Relaxed crystal structures

La6CoPb2 (Amm2), relaxed in r2SCAN:
{"group": "Amm2", "cell": {"a": 4.621, "b": 14.781, "c": 8.409}, "sites": [["La", "2a", 0, 0, 0], ["La", "2b", 0.5, 0, 0.3624], ["La", "4d", 0, 0.2132, 0.3641], ["La", "4e", 0.5, 0.1107, 0.6811], ["Co", "2a", 0, 0, 0.6179], ["Pb", "4e", 0.5, 0.1658, 0.0756]]}
